Relaxed surfaces of PtNiPb3 (Pnma)

Miller indices refer to the conventional cell with roughly a = 13.3 Å, b = 4.4 Å, c = 7.6 Å. A slab's termination, or an adsorbate's site, needn't be the most stable one. Unless it was free, the lattice is the bulk crystal's, which may come from another functional.

A (100) slab (4 Ni, 12 Pb and 4 Pt atoms), relaxed in RPBE:
20
Lattice="4.5759 0 0 0 7.8999 0 0 0 25.9946" pbc="T T F"
Pb 1.144 3.4 7.295
Pb 3.432 7.16 7.252
Pt 1.144 0.674 8.307
Ni 3.432 4.611 8.369
Pb 3.432 2.03 9.557
Pb 1.144 5.907 9.631
Ni 1.144 0.642 10.922
Pt 3.432 4.64 11.016
Pb 3.432 7.4 11.936
Pb 1.144 3.154 12.03
Pb 3.432 4.746 13.965
Pb 1.144 0.5 14.059
Pt 1.144 3.26 14.978
Ni 3.432 7.258 15.073
Pb 3.432 1.993 16.364
Pb 1.144 5.87 16.437
Ni 1.144 3.289 17.626
Pt 3.432 7.226 17.687
Pb 1.144 0.74 18.743
Pb 3.432 4.5 18.7

A (100) slab with H added as an adsorbate (1 H, 8 Ni, 24 Pb and 8 Pt atoms), relaxed in RPBE with the first 28 atoms held:
41
Lattice="4.5759 7.8999 0 -4.5759 7.8999 0 0 0 25.9946" pbc="T T F"
Pb 1.144 3.4 6.045
Pb -1.144 7.16 6.002
Pb 3.432 7.16 6.002
Pb 1.144 11.299 6.045
Ni -1.144 4.611 7.119
Pt -3.432 8.574 7.057
Pt 1.144 8.574 7.057
Ni -1.144 12.511 7.119
Pb -1.144 2.03 8.307
Pb -1.144 9.929 8.307
Pb 1.144 5.907 8.381
Pb 1.144 13.807 8.381
Ni -3.432 8.542 9.672
Ni 1.144 8.542 9.672
Pt -1.144 4.64 9.766
Pt -1.144 12.54 9.766
Pb -1.144 7.4 10.686
Pb 3.432 7.4 10.686
Pb 1.144 3.154 10.78
Pb 1.144 11.054 10.78
Pb -1.144 4.746 12.715
Pb -1.144 12.646 12.715
Pb -3.432 8.399 12.809
Pb 1.144 8.399 12.809
Pt 1.144 3.26 13.728
Pt 1.144 11.16 13.728
Ni -1.144 7.258 13.823
Ni 3.432 7.258 13.823
Pb -1.115 2.043 15.169
Pb 1.141 5.809 15.231
Pb -1.173 9.942 15.169
Pb 1.142 13.761 15.161
Ni 1.142 11.157 16.347
Ni 1.146 3.26 16.418
Pt -1.122 7.24 16.392
Pt 3.405 7.239 16.391
Pb -1.255 4.58 17.536
Pb -3.434 8.536 17.517
Pb 1.142 8.632 17.489
Pb -1.04 12.477 17.532
H 1.136 3.409 17.923

A (100) slab with H added as an adsorbate (1 H, 8 Ni, 24 Pb and 8 Pt atoms), relaxed in RPBE with the first 28 atoms held:
41
Lattice="4.5759 7.8999 0 -4.5759 7.8999 0 0 0 25.9946" pbc="T T F"
Pb 1.144 3.4 6.045
Pb -1.144 7.16 6.002
Pb 3.432 7.16 6.002
Pb 1.144 11.299 6.045
Ni -1.144 4.611 7.119
Pt -3.432 8.574 7.057
Pt 1.144 8.574 7.057
Ni -1.144 12.511 7.119
Pb -1.144 2.03 8.307
Pb -1.144 9.929 8.307
Pb 1.144 5.907 8.381
Pb 1.144 13.807 8.381
Ni -3.432 8.542 9.672
Ni 1.144 8.542 9.672
Pt -1.144 4.64 9.766
Pt -1.144 12.54 9.766
Pb -1.144 7.4 10.686
Pb 3.432 7.4 10.686
Pb 1.144 3.154 10.78
Pb 1.144 11.054 10.78
Pb -1.144 4.746 12.715
Pb -1.144 12.646 12.715
Pb -3.432 8.399 12.809
Pb 1.144 8.399 12.809
Pt 1.144 3.26 13.728
Pt 1.144 11.16 13.728
Ni -1.144 7.258 13.823
Ni 3.432 7.258 13.823
Pb -1.144 1.992 15.071
Pb -1.144 9.834 15.13
Pb -3.359 5.892 15.208
Pb 1.071 5.892 15.208
Ni 1.153 3.294 16.341
Ni 1.135 11.194 16.341
Pt 3.432 7.19 16.388
Pt -1.144 7.243 16.564
Pb -1.144 12.394 17.417
Pb -1.144 4.378 17.507
Pb -3.54 8.69 17.514
Pb 1.252 8.69 17.514
H -1.144 7.163 18.175
